Relaxed structures: Cu2SnCl6

Biaxial strain was applied to Cu2SnCl6 in the (0001) plane. Positive strain is tensile. Indices refer to the conventional cell of the ordered crystal (R3). The atoms and the rest of the lattice relaxed, so that the only stress is the imposed one.

Cu2SnCl6 (R3), relaxed in r2SCAN+D3(BJ)-ATM+SOC:
{"group": "R3", "cell": {"a": 6.366, "c": 17.751}, "sites": [["Cl", "9b", 0.0208, 0.3433, 0.1844], ["Cl", "9b", 0.0217, 0.6736, 0.3473], ["Cu", "3a", 0, 0, 0.0062], ["Cu", "3a", 0, 0, 0.8561], ["Sn", "3a", 0, 0, 0.5984]]}

Cu2SnCl6 (R3), -3% biaxial strain in the (0001) plane, relaxed in r2SCAN+D3(BJ):
{"group": "R3", "cell": {"a": 6.164, "c": 17.936}, "sites": [["Cl", "9b", 0.0002, 0.3566, 0.8505], ["Cl", "9b", 0.024, 0.6872, 0.3478], ["Cu", "3a", 0, 0, 0.0069], ["Cu", "3a", 0, 0, 0.8554], ["Sn", "3a", 0, 0, 0.5986]]}

Cu2SnCl6 (R3), -3% biaxial strain in the (0001) plane, relaxed in rVV10:
{"group": "R3", "cell": {"a": 6.233, "c": 18.134}, "sites": [["Cl", "9b", 0.0247, 0.6881, 0.3178], ["Cl", "9b", 0.0269, 0.3401, 0.4842], ["Cu", "3a", 0, 0, 0.1483], ["Cu", "3a", 0, 0, 0.9886], ["Sn", "3a", 0, 0, 0.4016]]}

Cu2SnCl6 (R3), -3% biaxial strain in the (0001) plane, relaxed in r2SCAN+D3(BJ)-ATM+SOC:
{"group": "R3", "cell": {"a": 6.175, "c": 18.031}, "sites": [["Cl", "9b", 0.0231, 0.334, 0.1842], ["Cl", "9b", 0.0239, 0.6865, 0.3474], ["Cu", "3a", 0, 0, 0.0065], ["Cu", "3a", 0, 0, 0.8559], ["Sn", "3a", 0, 0, 0.5986]]}

Cu2SnCl6 (R3), -3% biaxial strain in the (0001) plane, relaxed in HSE06+D3(BJ):
{"group": "R3", "cell": {"a": 6.132, "c": 17.827}, "sites": [["Cl", "9b", 0.0282, 0.3336, 0.1841], ["Cl", "9b", 0.0291, 0.692, 0.3477], ["Cu", "3a", 0, 0, 0.0113], ["Cu", "3a", 0, 0, 0.8503], ["Sn", "3a", 0, 0, 0.5986]]}

Cu2SnCl6 (R3), -1.5% biaxial strain in the (0001) plane, relaxed in r2SCAN+D3(BJ):
{"group": "R3", "cell": {"a": 6.259, "c": 17.789}, "sites": [["Cl", "9b", 0.0041, 0.3551, 0.1493], ["Cl", "9b", 0.0084, 0.6523, 0.9857], ["Cu", "3a", 0, 0, 0.1444], ["Cu", "3a", 0, 0, 0.9932], ["Sn", "3a", 0, 0, 0.4016]]}

Cu2SnCl6 (R3), -1.5% biaxial strain in the (0001) plane, relaxed in rVV10:
{"group": "R3", "cell": {"a": 6.329, "c": 17.954}, "sites": [["Cl", "9b", 0.0028, 0.3548, 0.8492], ["Cl", "9b", 0.0199, 0.6853, 0.3489], ["Cu", "3a", 0, 0, 0.0108], ["Cu", "3a", 0, 0, 0.8524], ["Sn", "3a", 0, 0, 0.5983]]}

Cu2SnCl6 (R3), -1.5% biaxial strain in the (0001) plane, relaxed in r2SCAN+D3(BJ)-ATM+SOC:
{"group": "R3", "cell": {"a": 6.27, "c": 17.885}, "sites": [["Cl", "9b", 0.0051, 0.3551, 0.149], ["Cl", "9b", 0.0092, 0.6532, 0.9861], ["Cu", "3a", 0, 0, 0.1439], ["Cu", "3a", 0, 0, 0.9937], ["Sn", "3a", 0, 0, 0.4015]]}

Cu2SnCl6 (R3), -1.5% biaxial strain in the (0001) plane, relaxed in HSE06+D3(BJ):
{"group": "R3", "cell": {"a": 6.227, "c": 17.684}, "sites": [["Cl", "9b", 0.0271, 0.3381, 0.1842], ["Cl", "9b", 0.028, 0.686, 0.3476], ["Cu", "3a", 0, 0, 0.0109], ["Cu", "3a", 0, 0, 0.851], ["Sn", "3a", 0, 0, 0.5985]]}

Cu2SnCl6 (R3), +1.5% biaxial strain in the (0001) plane, relaxed in r2SCAN+D3(BJ):
{"group": "R3", "cell": {"a": 6.45, "c": 17.532}, "sites": [["Cl", "9b", 0.001, 0.6874, 0.319], ["Cl", "9b", 0.0059, 0.3194, 0.4826], ["Cu", "3a", 0, 0, 0.1444], ["Cu", "3a", 0, 0, 0.9935], ["Sn", "3a", 0, 0, 0.4018]]}

Cu2SnCl6 (R3), +1.5% biaxial strain in the (0001) plane, relaxed in rVV10:
{"group": "R3", "cell": {"a": 6.522, "c": 17.629}, "sites": [["Cl", "9b", 0.0162, 0.3398, 0.1825], ["Cl", "9b", 0.0173, 0.6722, 0.349], ["Cu", "3a", 0, 0, 0.01], ["Cu", "3a", 0, 0, 0.8532], ["Sn", "3a", 0, 0, 0.598]]}

Cu2SnCl6 (R3), +1.5% biaxial strain in the (0001) plane, relaxed in r2SCAN+D3(BJ)-ATM+SOC:
{"group": "R3", "cell": {"a": 6.461, "c": 17.628}, "sites": [["Cl", "9b", 0.0001, 0.6874, 0.3193], ["Cl", "9b", 0.0048, 0.3182, 0.4823], ["Cu", "3a", 0, 0, 0.1439], ["Cu", "3a", 0, 0, 0.994], ["Sn", "3a", 0, 0, 0.4017]]}

Cu2SnCl6 (R3), +1.5% biaxial strain in the (0001) plane, relaxed in HSE06+D3(BJ):
{"group": "R3", "cell": {"a": 6.417, "c": 17.425}, "sites": [["Cl", "9b", 0.0066, 0.6931, 0.3192], ["Cl", "9b", 0.0111, 0.3187, 0.4824], ["Cu", "3a", 0, 0, 0.1481], ["Cu", "3a", 0, 0, 0.9898], ["Sn", "3a", 0, 0, 0.4018]]}

Cu2SnCl6 (R3), +3% biaxial strain in the (0001) plane, relaxed in r2SCAN+D3(BJ):
{"group": "R3", "cell": {"a": 6.545, "c": 17.424}, "sites": [["Cl", "9b", 0.0001, 0.3141, 0.5174], ["Cl", "9b", 0.0059, 0.6925, 0.6811], ["Cu", "3a", 0, 0, 0.0063], ["Cu", "3a", 0, 0, 0.8556], ["Sn", "3a", 0, 0, 0.5982]]}

Cu2SnCl6 (R3), +3% biaxial strain in the (0001) plane, relaxed in rVV10:
{"group": "R3", "cell": {"a": 6.618, "c": 17.491}, "sites": [["Cl", "9b", 0.0013, 0.6843, 0.6825], ["Cl", "9b", 0.0153, 0.3449, 0.1824], ["Cu", "3a", 0, 0, 0.0098], ["Cu", "3a", 0, 0, 0.8533], ["Sn", "3a", 0, 0, 0.5979]]}

Cu2SnCl6 (R3), +3% biaxial strain in the (0001) plane, relaxed in r2SCAN+D3(BJ)-ATM+SOC:
{"group": "R3", "cell": {"a": 6.557, "c": 17.52}, "sites": [["Cl", "9b", 0.0013, 0.314, 0.5177], ["Cl", "9b", 0.0068, 0.6935, 0.6808], ["Cu", "3a", 0, 0, 0.0059], ["Cu", "3a", 0, 0, 0.8561], ["Sn", "3a", 0, 0, 0.5982]]}

Cu2SnCl6 (R3), +3% biaxial strain in the (0001) plane, relaxed in HSE06+D3(BJ):
{"group": "R3", "cell": {"a": 6.511, "c": 17.311}, "sites": [["Cl", "9b", 0.0254, 0.3533, 0.1843], ["Cl", "9b", 0.026, 0.6667, 0.3476], ["Cu", "3a", 0, 0, 0.01], ["Cu", "3a", 0, 0, 0.8521], ["Sn", "3a", 0, 0, 0.5981]]}

Cu2SnCl6 (R3), +3% biaxial strain in the (0001) plane, other dimensions held, relaxed in r2SCAN+D3(BJ):
{"group": "R3", "cell": {"a": 6.545, "c": 17.653}, "sites": [["Cl", "9b", 0.0009, 0.3138, 0.518], ["Cl", "9b", 0.006, 0.6929, 0.6804], ["Cu", "3a", 0, 0, 0.0055], ["Cu", "3a", 0, 0, 0.8566], ["Sn", "3a", 0, 0, 0.5983]]}

Cu2SnCl6 (R3), +3% biaxial strain in the (0001) plane, other dimensions held, relaxed in rVV10:
{"group": "R3", "cell": {"a": 6.618, "c": 17.784}, "sites": [["Cl", "9b", 0.0018, 0.685, 0.6818], ["Cl", "9b", 0.0156, 0.3463, 0.1831], ["Cu", "3a", 0, 0, 0.0088], ["Cu", "3a", 0, 0, 0.8543], ["Sn", "3a", 0, 0, 0.598]]}

Cu2SnCl6 (R3), +3% biaxial strain in the (0001) plane, other dimensions held, relaxed in r2SCAN+D3(BJ)-ATM+SOC:
{"group": "R3", "cell": {"a": 6.557, "c": 17.748}, "sites": [["Cl", "9b", 0.0021, 0.3138, 0.5183], ["Cl", "9b", 0.007, 0.6939, 0.6801], ["Cu", "3a", 0, 0, 0.005], ["Cu", "3a", 0, 0, 0.8571], ["Sn", "3a", 0, 0, 0.5983]]}

Cu2SnCl6 (R3), +3% biaxial strain in the (0001) plane, other dimensions held, relaxed in HSE06+D3(BJ):
{"group": "R3", "cell": {"a": 6.511, "c": 17.55}, "sites": [["Cl", "9b", 0.0257, 0.3542, 0.1849], ["Cl", "9b", 0.0263, 0.6667, 0.3469], ["Cu", "3a", 0, 0, 0.0091], ["Cu", "3a", 0, 0, 0.8532], ["Sn", "3a", 0, 0, 0.5982]]}
